Relaxed structures: amorphous SiO2/HfO2 with an oxide layer of 75% Y and 25% V

Each slab has the added oxide between SiO2 below and HfO2 above. Learned potentials melted, quenched and relaxed it. DFT then relaxed only its middle, for up to 12 steps.

A slab (Hf24O110Si24V2Y6), relaxed in r2SCAN:
166
Lattice="10.5 0 0 0 10.5 0 0 0 29" pbc="T T F"
O 7.251 0.693 5.112
O 0.292 7.362 5.143
O 4.544 0.043 5.196
O 9.718 9.804 5.228
O 3.735 7.748 5.337
O 1.915 9.595 5.267
O 5.562 2.706 5.585
O 0.119 4.393 5.56
Si 5.759 1.071 5.749
Si 0.486 8.895 5.712
Si 3.477 9.357 5.718
Si 8.717 0.44 5.844
O 9.642 1.796 5.842
O 4.323 5.068 5.842
Si 0.344 5.976 6.039
Si 3.5 6.407 6.299
Si 5.507 4.121 6.457
O 1.92 6.02 6.517
Si 10.071 3.192 6.554
O 6.832 5.11 6.589
O 9.479 6.137 6.969
O 5.866 0.78 7.345
O 8.721 3.647 7.319
O 0.529 8.757 7.346
O 3.595 9.379 7.346
O 8.28 10.356 7.315
Si 8.234 5.179 7.456
O 4.152 6.838 7.726
O 6.113 8.684 7.732
O 0.654 3.058 7.771
O 5.189 3.599 7.965
Si 6.819 10.139 7.998
Si 4.563 8.34 8.15
O 0.574 0.648 8.342
Si 0.458 9.596 8.718
O 8.014 5.762 8.935
Si 0.885 2.072 9.01
O 2.406 1.923 9.448
Si 5.545 3.599 9.509
O 9.516 9.38 9.453
O 6.767 10.438 9.601
O 4.358 8.378 9.741
O 1.562 8.995 9.78
O 7.023 3.065 10.079
O 10.498 2.541 10.3
O 4.469 2.875 10.385
O 5.737 5.009 10.36
Si 7.88 6.448 10.368
O 6.679 7.479 10.425
Si 3.135 2.181 10.874
O 9.148 7.307 10.958
Si 5.205 7.859 11.027
Si 9.335 8.95 10.986
Si 6.73 10.31 11.205
Si 6.831 4.179 11.302
Si 1.573 8.509 11.366
O 8.029 5.261 11.508
O 2.123 3.184 11.697
O 1.427 6.918 11.707
O 8.146 9.728 11.704
O 3.481 0.946 11.756
Si 0.571 2.704 11.838
O 5.582 9.29 11.783
O 0.133 9.139 11.877
O 4.591 6.836 12.031
O 6.339 1.089 12.082
O 2.691 9.024 12.395
O 0.497 1.206 12.48
O 6.351 3.591 12.691
O 10.325 3.779 12.775
Y 10.203 5.952 12.844
Si 6.728 2.125 13.307
Y 4.312 0 13.404
Y 3.063 7.063 13.501
O 8.287 2.068 13.584
V 0.85 0.365 14.003
O 1.145 6.17 14.366
O 2.447 0.729 14.532
O 5.766 1.652 14.511
O 0.376 9.33 14.473
O 8.827 5.194 14.657
O 4.121 8.658 14.654
Hf 9.372 3.201 14.887
O 0.012 1.36 15.109
O 6.487 7.182 15.141
O 5.922 4.584 15.284
O 3.597 6.026 15.47
O 6.323 9.894 15.504
V 5.489 8.432 15.74
O 0.578 3.788 15.925
Hf 7.479 5.664 16.04
Si 4.559 4.8 16.102
O 8.053 2.835 16.219
O 3.266 3.788 16.237
Hf 1.705 5.463 16.16
Y 1.877 2.023 16.385
Hf 6.668 1.254 16.482
Y 10.1 9.156 16.602
O 8.479 7.529 16.855
O 1.085 7.277 17.064
O 5.518 2.625 17.332
O 5.05 8.172 17.328
O 1.233 10.495 17.272
O 8.367 0.287 17.369
O 5.164 5.425 17.498
O 8.331 5.271 17.908
O 5.449 0.291 17.988
O 1.77 5.178 18.276
O 1.819 2.156 18.531
Hf 8.507 7.301 18.823
O 9.928 8.832 18.827
Hf 1.537 7.14 19.003
Hf 1.621 0.187 19.208
Hf 5.191 1.991 19.164
O 2.561 8.854 19.165
Y 4.902 9.221 19.306
Hf 8.508 10.409 19.327
Hf 5.059 5.155 19.433
O 7.261 8.781 19.364
O 3.815 3.583 19.584
O 6.514 3.574 19.613
Hf 1.649 3.763 19.63
Hf 8.367 4.271 19.605
O 10.182 3.537 19.677
O 3.546 0.798 19.902
O 10.314 0.774 19.938
O 6.986 6.131 19.916
O 3.451 6.407 19.901
O 10.256 6.456 19.865
O 6.936 1.062 19.954
O 8.627 10.203 21.549
O 1.631 4.952 21.553
O 5.13 4.95 21.551
O 8.627 4.953 21.554
O 1.632 10.203 21.55
O 5.129 10.2 21.552
O 1.631 2.229 21.746
O 5.129 2.226 21.747
O 8.629 2.229 21.745
O 1.629 7.478 21.744
O 5.129 7.475 21.746
O 8.629 7.477 21.745
Hf 3.379 1.112 22.037
Hf 6.879 1.112 22.037
Hf 10.379 1.115 22.033
Hf 3.378 6.362 22.035
Hf 6.878 6.362 22.037
Hf 10.378 6.363 22.037
Hf 1.631 3.698 23.137
Hf 5.13 3.697 23.135
Hf 8.63 3.697 23.137
Hf 1.63 8.948 23.133
Hf 5.13 8.945 23.135
Hf 8.63 8.948 23.133
O 3.38 4.989 23.508
O 6.877 4.989 23.509
O 10.379 4.991 23.51
O 3.379 10.238 23.509
O 6.88 10.239 23.508
O 10.378 10.241 23.503
O 3.379 2.548 23.564
O 6.88 2.548 23.563
O 10.379 2.55 23.561
O 3.378 7.797 23.56
O 6.879 7.798 23.562
O 10.379 7.801 23.561

A slab (Hf24O110Si24V2Y6), relaxed in r2SCAN:
166
Lattice="10.5 0 0 0 10.5 0 0 0 29" pbc="T T F"
O 6.674 5.241 5.009
O 9.338 4.465 5.15
O 8.583 6.984 5.239
O 5.724 2.921 5.253
O 5.652 0.36 5.383
O 0.932 2.723 5.526
O 3.814 4.537 5.464
O 0.122 8.522 5.481
O 7.84 9.416 5.477
Si 8.158 5.497 5.639
O 5.369 8.294 5.629
O 1.144 0.239 5.724
Si 5.435 4.437 5.708
O 3.397 1.702 5.816
O 3.029 6.829 5.845
Si 9.041 8.372 5.895
Si 5.002 1.686 5.999
Si 6.322 9.556 6.043
Si 0.051 3.935 6.104
Si 1.845 1.586 6.226
O 1.177 5.092 6.326
Si 1.333 9.261 6.327
Si 2.759 5.348 6.427
O 2.973 9.179 6.37
Si 4.019 7.942 6.461
O 5.596 4.886 7.27
O 8.157 5.403 7.266
O 5.412 1.902 7.544
O 9.838 3.473 7.498
O 8.956 8.503 7.517
O 6.14 9.698 7.661
O 1.737 1.59 7.846
O 4.577 7.365 7.898
O 0.969 8.95 7.884
O 3.217 5.222 8.009
Si 8.679 4.283 8.317
Si 4.744 5.787 8.323
Si 9.995 9.21 8.529
O 9.903 0.354 8.579
O 7.448 3.324 8.775
Si 6.244 2.249 8.88
Si 0.726 1.236 9.074
Si 5.883 9.906 9.315
O 6.673 0.828 9.554
O 9.141 5.05 9.622
O 5.232 3.07 9.814
O 5.311 5.674 9.815
O 4.337 10.235 9.924
O 1.702 0.309 10.005
O 0.23 2.512 9.96
O 9.878 8.559 9.963
O 6.427 8.661 10.225
Si 5.513 4.345 10.748
Si 3.136 0.468 10.761
O 3.373 2.026 11.067
Si 8.435 5.019 11.086
O 7.016 4.255 11.339
O 7.966 6.562 11.257
Si 0.354 3.151 11.468
Si 7.069 7.917 11.582
Si 9.772 8.665 11.553
O 1.741 3.981 11.661
O 9.569 4.093 11.855
O 4.382 4.337 11.887
O 8.267 8.947 12.012
Si 3.161 3.273 12.097
O 10.386 7.251 12.1
O 0.166 9.807 12.192
O 2.698 10.473 12.314
O 0.539 1.857 12.451
Si 1.14 0.401 12.807
O 6.159 7.603 12.842
O 3.197 2.817 13.63
V 0.417 6.906 13.718
O 2.075 7.151 13.944
O 10.472 5.39 14.183
O 1.26 0.216 14.399
O 8.682 0.053 14.491
O 5.749 0.373 14.483
Y 3.5 10.466 14.936
Y 6.161 7.185 14.978
O 10.109 7.81 14.985
V 7.211 0.162 15.293
O 4.365 8.475 15.267
O 4.487 5.777 15.383
Y 3.45 3.824 15.503
Hf 3.022 7.116 15.774
Y 10.371 9.854 15.852
O 7.626 5.783 16.029
O 7.141 9.048 16.083
O 2.975 1.725 16.181
O 1.914 5.267 16.171
O 7.463 1.574 16.28
Y 9.806 5.88 16.273
O 1.942 8.95 16.306
O 9.124 4.29 17.756
O 6.065 7.143 17.82
O 8.957 10.156 17.769
O 3.642 3.582 17.926
O 0.724 7.085 17.924
O 3.35 7.17 17.929
O 6.41 3.568 18.005
Hf 7.3 5.442 18.048
O 8.658 7.141 18.002
O 6.31 0.098 18.149
Hf 2.466 1.747 18.089
O 3.549 10.408 18.071
O 0.965 0.278 18.186
Hf 7.32 1.815 18.246
Hf 7.295 8.768 18.191
Y 2.065 5.211 18.38
Hf 2.1 8.857 18.36
O 1.011 3.087 18.6
Hf 4.87 3.639 19.546
Hf 9.898 3.802 19.537
Hf 4.736 7.082 19.494
Hf 9.919 10.412 19.497
Hf 4.84 0.041 19.599
O 5.894 5.398 19.637
Hf 9.967 7.088 19.562
O 8.874 1.843 19.706
O 5.937 1.866 19.812
O 0.631 8.814 19.807
O 5.903 8.761 19.767
O 0.549 5.392 19.918
O 3.375 1.801 19.955
O 3.453 5.342 20.04
O 8.502 5.39 19.984
O 3.364 8.786 20.026
O 8.571 8.876 19.978
O 4.501 0.086 21.659
O 9.752 0.094 21.663
O 4.495 3.589 21.654
O 9.746 3.603 21.66
O 4.502 7.084 21.662
O 9.754 7.108 21.671
O 1.966 3.592 21.847
O 1.971 0.092 21.855
O 7.221 0.093 21.859
O 7.218 3.598 21.854
O 1.972 7.095 21.858
O 7.224 7.097 21.866
Hf 3.082 1.843 22.136
Hf 8.331 1.847 22.14
Hf 3.086 5.341 22.137
Hf 8.336 5.347 22.15
Hf 3.087 8.843 22.142
Hf 8.34 8.847 22.154
Hf 0.498 0.096 23.248
Hf 5.747 0.09 23.247
Hf 0.498 3.596 23.243
Hf 5.744 3.591 23.242
Hf 5.749 7.09 23.25
Hf 0.504 7.097 23.253
O 4.447 1.842 23.612
O 9.698 1.855 23.614
O 4.451 5.335 23.615
O 9.705 5.351 23.623
O 4.452 8.839 23.62
O 9.703 8.855 23.634
O 1.641 1.847 23.665
O 6.889 1.844 23.665
O 1.648 5.342 23.665
O 6.894 5.34 23.674
O 1.647 8.848 23.671
O 6.893 8.844 23.676

A slab (Hf24O110Si24V2Y6), relaxed in r2SCAN:
166
Lattice="10.5 0 0 0 10.5 0 0 0 29" pbc="T T F"
O 4.896 7.964 5.05
O 9.456 5.36 5.054
O 6.75 5.894 5.076
O 4.37 0.25 5.35
O 1.628 4.806 5.436
O 0.571 7.324 5.35
O 4.18 5.397 5.508
O 2.514 9.02 5.452
Si 5.356 6.507 5.669
O 6.089 2.103 5.817
O 3.513 2.834 5.795
Si 0.357 5.767 5.789
Si 4.083 9.208 5.774
O 0.042 10.028 5.804
Si 8.049 5.33 5.881
Si 1.043 8.726 6.011
Si 3.06 4.377 6.109
Si 4.574 1.642 6.168
O 7.927 3.803 6.389
O 8.487 1.21 6.586
Si 7.349 2.369 6.798
Si 9.803 0.37 7.008
O 8.207 6.273 7.201
O 5.62 6.753 7.252
O 0.142 5.611 7.41
O 4.476 9.098 7.355
O 1.114 8.47 7.603
O 0.369 1.413 7.713
O 2.906 4.525 7.732
O 4.504 1.344 7.773
O 9.441 9.755 8.137
Si 4.758 7.742 8.189
O 6.78 2.412 8.334
Si 9.351 6.058 8.315
O 3.315 7.041 8.355
Si 0.017 8.71 8.761
Si 5.602 1.538 8.918
Si 2.91 5.56 9.01
O 9.595 7.448 9.07
Si 0.698 1.753 9.287
O 6.119 0.141 9.519
O 2.222 1.3 9.637
O 0.684 3.318 9.555
O 9.319 5.03 9.567
O 5.177 8.253 9.684
O 1.487 5.711 9.805
O 0.885 9.165 9.987
O 4.797 2.318 10.059
O 3.935 4.934 10.155
O 10.152 1.081 10.334
Si 0.269 4.692 10.282
Si 5.279 9.658 10.497
Si 3.443 1.627 10.618
O 3.955 0.076 11.029
Si 1.051 8.646 11.495
O 3.057 2.823 11.678
Si 3.958 4.258 11.667
O 6.122 9.378 11.839
Si 9.985 0.554 11.867
O 0.232 4.642 11.892
O 2.56 8.273 11.897
O 0.077 7.525 12.021
O 8.681 10.072 11.953
O 0.813 10.139 12.256
O 5.35 3.885 12.495
Si 7.22 10.313 12.594
O 6.894 1.367 12.69
O 3.421 5.391 12.686
O 9.905 1.68 12.959
Y 1.515 6.372 13.124
Y 2.847 9.98 13.367
O 4.27 0.963 13.786
Y 10.143 3.581 13.759
Hf 5.545 2.293 13.891
Y 5.205 5.505 14.231
O 6.613 7.12 14.247
O 7.096 9.753 14.17
O 2.033 8.169 14.468
O 1.198 4.723 14.63
O 4.575 8.702 14.62
O 8.488 4.599 14.73
Si 6.22 8.511 14.858
O 1.674 0.643 14.978
O 4.583 3.633 15.272
Si 3.296 7.951 15.42
O 3.607 6.372 15.506
O 6.667 2.104 15.596
O 9.887 2.02 15.909
Y 7.883 0.389 16.089
V 0.467 0.669 16.101
O 9.915 9.851 16.068
V 8.275 5.324 16.23
O 6.523 5.283 16.269
O 9.48 6.613 16.28
Y 2.38 4.662 16.407
O 6.577 8.807 16.435
O 3.083 8.742 16.774
Hf 5.669 3.35 17.092
O 8.616 4.089 17.458
O 4.14 4.472 17.714
O 0.909 1.031 17.806
O 4.921 1.675 17.86
O 1.024 3.756 17.925
O 1.347 6.39 17.937
O 8.205 1.329 18.012
O 7.964 6.511 18.123
Hf 9.871 7.541 18.12
Hf 9.906 2.623 18.242
O 4.633 7.08 18.327
Hf 6.463 7.903 18.376
Hf 2.704 7.939 18.537
O 8.481 8.98 18.636
O 0.801 8.871 18.823
O 6.321 4.194 19.073
O 6.095 9.651 19.246
O 3.18 9.659 19.406
Hf 4.643 0.666 19.508
Hf 4.522 5.304 19.534
Hf 1.35 0.178 19.627
Hf 7.941 0.197 19.622
Hf 1.177 5.042 19.61
Hf 8.021 5.15 19.612
O 9.738 3.935 19.797
O 9.882 6.552 19.901
O 9.921 1.168 19.977
O 2.892 4.225 19.956
O 2.822 1.481 20.104
O 6.453 6.636 20.115
O 2.816 6.687 20.128
O 6.43 1.46 20.172
O 1.125 0.212 21.728
O 4.635 0.212 21.73
O 8.126 0.21 21.733
O 1.125 5.462 21.729
O 4.632 5.463 21.731
O 8.126 5.459 21.732
O 1.124 2.735 21.921
O 4.627 2.737 21.923
O 8.124 2.735 21.929
O 1.127 7.987 21.921
O 4.629 7.987 21.924
O 8.127 7.986 21.926
Hf 2.877 1.623 22.212
Hf 6.375 1.619 22.218
Hf 9.874 1.62 22.215
Hf 2.877 6.873 22.212
Hf 6.378 6.87 22.216
Hf 9.876 6.871 22.214
Hf 1.126 4.207 23.31
Hf 4.627 4.206 23.313
Hf 8.125 4.206 23.316
Hf 1.128 9.456 23.311
Hf 4.63 9.456 23.313
Hf 8.128 9.455 23.315
O 2.878 0.249 23.681
O 6.377 0.246 23.691
O 9.877 0.248 23.688
O 2.874 3.059 23.736
O 6.373 3.056 23.743
O 9.877 3.058 23.74
O 2.875 5.499 23.682
O 6.376 5.496 23.689
O 9.875 5.498 23.687
O 2.877 8.309 23.738
O 6.378 8.305 23.742
O 9.88 8.308 23.738

A slab (Hf24O110Si24V2Y6), relaxed in r2SCAN:
166
Lattice="10.5 0 0 0 10.5 0 0 0 29" pbc="T T F"
O 3.771 7.743 5.033
O 9.585 5.311 5.137
O 9.933 0.17 5.311
O 9.465 2.635 5.26
O 1.26 6.575 5.31
O 5.697 9.625 5.314
O 1.648 9.165 5.411
O 7.476 1.032 5.674
Si 2.315 7.725 5.729
O 9.752 8.157 5.69
O 6.062 6.858 5.804
Si 5.131 8.196 5.82
Si 10.224 6.617 5.875
Si 9.016 1.282 6.028
O 4.958 1.707 6.011
Si 0.182 9.459 6.027
Si 6.038 0.501 6.137
Si 9.757 3.975 6.065
O 5.662 4.224 6.379
O 0.708 3.971 6.782
Si 4.71 3.021 6.949
O 3.136 3.356 6.976
Si 5.891 5.716 6.978
O 8.655 4.036 7.254
O 2.402 7.455 7.34
O 9.818 6.382 7.446
O 4.741 8.423 7.391
O 9.345 1.273 7.648
O 0.458 9.829 7.603
O 6.136 0.165 7.696
Si 1.774 3.389 7.847
O 4.539 5.926 7.87
O 7.151 5.95 7.967
Si 8.667 5.42 8.087
Si 3.788 7.325 8.146
O 1.317 1.88 8.278
Si 0.189 0.711 8.437
O 5.104 2.772 8.493
Si 5.879 0.07 9.287
O 2.11 4.018 9.328
O 4.274 10.336 9.543
O 9.073 5.15 9.607
O 3.425 7.788 9.639
O 0.032 0.343 10.004
Si 5.516 2.812 10.025
O 6.674 9.326 9.968
O 6.316 1.405 10.158
O 6.383 4.116 10.486
Si 3.607 9.176 10.468
Si 2.576 3.289 10.727
O 6.431 6.848 10.742
O 4.13 2.872 10.842
O 1.769 1.938 10.99
O 2.218 9.753 11.078
Si 1.16 0.483 11.177
Si 6.237 8.386 11.225
Si 6.037 5.44 11.458
Y 8.945 4.497 11.601
O 4.679 8.757 11.599
O 4.455 5.545 11.679
O 2.231 4.266 11.97
O 7.028 8.656 12.59
O 9.707 8.826 12.592
O 0.522 0.526 12.676
O 7.04 5.17 12.68
Si 3.288 5.219 12.76
O 9.706 5.777 13.052
O 2.506 6.552 13.258
O 8.315 0.677 13.36
O 8.961 3.216 13.381
V 9.755 10.158 13.529
Y 0.399 7.271 13.808
O 4.038 4.691 14.095
Si 6.451 8.822 14.111
O 5.417 10.077 14.148
Si 8.375 2.045 14.311
O 5.736 7.469 14.581
Y 8.233 5.11 14.677
O 7.078 2.688 15.025
O 10.466 9.45 14.988
Y 3.833 6.751 15.143
O 7.737 9.136 15.067
O 4.097 1.602 15.307
O 9.5 1.536 15.418
Si 4.63 0.121 15.467
O 9.396 6.907 15.597
O 1.722 7.523 15.579
O 3.421 9.473 15.733
Y 5.065 3.458 15.757
O 9.86 4.288 16.136
O 6.721 5.223 16.383
Hf 9.078 8.74 16.432
O 3.749 5.215 16.724
V 1.992 8.88 16.658
O 5.689 10.443 16.7
Hf 10.135 2.596 16.98
O 1.419 10.373 17.385
Y 10.046 5.954 17.666
O 0.288 8.149 17.654
O 5.328 2.397 17.856
O 8.297 7.423 17.942
O 2.787 7.995 17.867
O 8.414 2.165 17.973
O 8.347 9.929 18.049
Hf 6.722 0.842 18.077
O 1.419 2.351 18.069
Hf 6.699 6.1 18.122
O 5.097 7.396 18.169
Hf 3.552 5.929 18.532
O 10.185 4.014 18.717
O 1.475 5.863 18.802
O 5.363 4.923 19.065
O 8.022 5.019 19.152
Hf 1.494 0.597 19.321
O 6.004 10.224 19.516
Hf 4.813 3.087 19.634
Hf 1.365 8.047 19.556
Hf 8.588 8.603 19.647
Hf 8.534 3.243 19.692
Hf 1.398 3.631 19.683
Hf 4.812 8.696 19.715
O 2.886 9.712 19.699
O 3.21 4.374 19.793
O 0.088 9.725 19.792
O 3.002 1.943 20.138
O 6.726 2.247 20.103
O 10.041 7.219 20.139
O 6.77 7.612 20.145
O 10.382 2.047 20.22
O 3.268 7.235 20.232
O 1.442 3.254 21.806
O 4.948 3.253 21.8
O 8.447 3.254 21.803
O 1.447 8.504 21.816
O 4.949 8.505 21.817
O 8.451 8.508 21.818
O 1.447 0.727 22.004
O 4.947 0.726 22.003
O 8.447 0.726 22.011
O 1.449 5.979 22.004
O 4.948 5.979 22
O 8.448 5.981 22.005
Hf 3.197 1.843 22.287
Hf 6.697 1.841 22.288
Hf 10.196 1.844 22.292
Hf 3.199 7.096 22.297
Hf 6.698 7.096 22.297
Hf 10.198 7.097 22.298
Hf 1.447 4.507 23.39
Hf 4.947 4.506 23.385
Hf 8.445 4.506 23.389
Hf 1.447 9.761 23.399
Hf 4.947 9.76 23.4
Hf 8.447 9.758 23.403
O 3.197 0.41 23.821
O 6.694 0.407 23.824
O 10.198 0.409 23.825
O 3.198 3.214 23.756
O 6.696 3.212 23.757
O 10.194 3.214 23.764
O 3.199 5.654 23.818
O 6.695 5.653 23.818
O 10.197 5.654 23.818
O 3.197 8.466 23.77
O 6.699 8.464 23.772
O 10.2 8.466 23.774

A slab (Hf24O110Si24V2Y6), relaxed in r2SCAN:
166
Lattice="10.5 0 0 0 10.5 0 0 0 30" pbc="T T F"
O 0.125 0.099 5.489
O 0.422 7.996 5.547
O 2.744 9.601 5.696
O 8.546 9.056 5.793
O 8.246 1.367 5.914
Si 1.164 9.407 5.955
O 7.656 3.997 6.098
O 8.871 6.288 6.057
Si 9.131 0.048 6.196
Si 9.46 7.758 6.277
O 4.395 0.877 6.646
O 6.388 6.367 6.633
O 4.925 8.612 6.711
Si 7.702 5.45 6.832
Si 7.792 2.586 6.903
Si 3.871 9.848 6.881
O 3.899 6.18 7.354
Si 5.206 7.167 7.394
O 3.931 3.467 7.457
O 6.352 2.299 7.557
O 1.158 9.436 7.567
Si 4.771 2.083 7.689
O 9.299 10.493 7.826
O 9.624 7.905 7.912
O 8.867 2.793 8.115
Si 3.706 4.853 8.289
O 7.91 5.144 8.438
Si 10.282 9.322 8.373
O 3.472 9.816 8.469
O 2.251 5.004 8.988
O 5.641 7.363 8.959
O 4.45 1.598 9.202
Si 8.786 3.986 9.225
O 4.779 4.947 9.516
Si 4.32 0.017 9.689
O 10.222 4.554 9.653
O 0.04 9.437 9.946
Si 1.07 5.379 10.102
Si 5.376 6.295 10.191
O 0.612 6.944 10.347
O 5.681 9.922 10.286
O 7.829 3.445 10.387
O 6.738 5.852 10.938
O 3.243 10.422 10.928
Si 10.366 8.232 11.044
O 8.793 8.164 11.375
Si 7.24 4.43 11.498
O 1.645 4.886 11.484
O 4.462 6.746 11.512
Y 7.143 9.421 11.815
O 7.829 0.865 12.132
O 10.2 2.329 12.052
O 3.661 2.167 12.183
O 6.098 3.553 12.235
Si 3.385 0.533 12.374
O 0.667 8.724 12.413
O 8.453 4.827 12.479
Y 1.549 3.204 12.691
Si 9.103 1.493 12.839
Si 4.719 3.187 12.925
O 3.835 4.521 12.998
Si 4.062 6.153 13.001
O 4.71 0.022 13.213
O 1.992 0.414 13.162
Si 0.742 9.885 13.543
O 9.875 0.254 13.616
O 2.863 6.823 13.767
Si 8.995 4.287 13.878
O 5.458 6.137 13.994
O 7.207 8.119 13.972
O 8.558 2.672 14.053
O 0.082 4.33 14.113
O 5.031 2.436 14.346
Si 5.276 0.786 14.572
O 2.304 2.99 14.842
O 8.323 5.501 14.845
V 6.911 6.715 14.757
O 6.771 0.51 14.916
O 1.052 9.271 15.009
Y 1.74 7.255 15.557
O 4.1 0.516 15.73
Hf 0.594 3.185 15.87
O 3.892 8.232 15.89
O 10.347 1.368 16.108
Y 8.11 1.691 16.251
Y 3.856 2.681 16.541
O 6.929 6.795 16.491
O 10.066 7.495 16.524
O 9.213 3.836 16.581
O 0.986 5.257 16.617
Hf 9.09 5.845 16.948
V 4.09 9.521 16.865
O 6.089 2.7 17.027
Y 0.197 9.933 17.111
O 5.783 9.793 17.172
O 8.579 10.211 17.313
O 1.804 2.879 17.352
O 2.589 9.677 17.763
O 2.155 7.09 17.933
Si 1.383 5.705 18.159
O 5.003 4.967 18.276
O 3.577 1.712 18.586
O 8.044 1.885 18.632
O 7.821 5.17 18.642
Hf 7.126 9.957 18.616
Hf 6.003 6.75 18.654
O 4.594 8.176 18.707
Hf 6.622 3.457 18.755
O 10.352 5.808 18.805
O 2.259 4.666 19.024
O 7.67 8.077 18.995
O 0.383 0.967 19.104
Hf 1.732 2.503 19.235
O 0.584 8.627 19.537
Hf 2.704 8.42 19.618
O 6.018 0.473 19.916
Hf 9.315 1.601 20.168
O 5.338 3.211 20.229
O 0.057 3.291 20.185
Hf 4.039 4.934 20.243
Hf 9.24 4.844 20.293
Hf 9.341 8.357 20.295
Hf 4.383 1.313 20.364
O 5.62 6.176 20.428
O 8.511 10.184 20.528
O 8.045 3.287 20.729
O 2.858 6.702 20.699
O 3.024 10.197 20.663
O 2.911 3.044 20.821
O 8.583 6.624 20.875
O 4.146 1.418 22.407
O 9.398 1.419 22.419
O 4.146 4.925 22.412
O 9.397 4.921 22.42
O 4.145 8.417 22.409
O 9.398 8.416 22.419
O 1.619 1.417 22.605
O 6.87 1.419 22.609
O 1.616 4.921 22.599
O 6.871 4.92 22.609
O 1.616 8.415 22.605
O 6.87 8.419 22.611
Hf 2.735 3.17 22.887
Hf 7.988 3.169 22.899
Hf 2.736 6.669 22.892
Hf 7.988 6.671 22.903
Hf 2.734 10.167 22.889
Hf 7.986 10.169 22.901
Hf 0.153 1.417 24
Hf 5.396 1.417 23.994
Hf 0.154 4.918 24.001
Hf 5.4 4.919 23.997
Hf 0.151 8.416 24.003
Hf 5.395 8.418 23.997
O 1.3 3.171 24.416
O 4.103 3.17 24.361
O 6.544 3.169 24.421
O 9.358 3.169 24.374
O 1.3 6.664 24.423
O 4.102 6.677 24.37
O 6.544 6.667 24.425
O 9.355 6.674 24.38
O 1.301 10.165 24.422
O 4.103 10.17 24.362
O 6.545 10.169 24.425
O 9.359 10.17 24.372
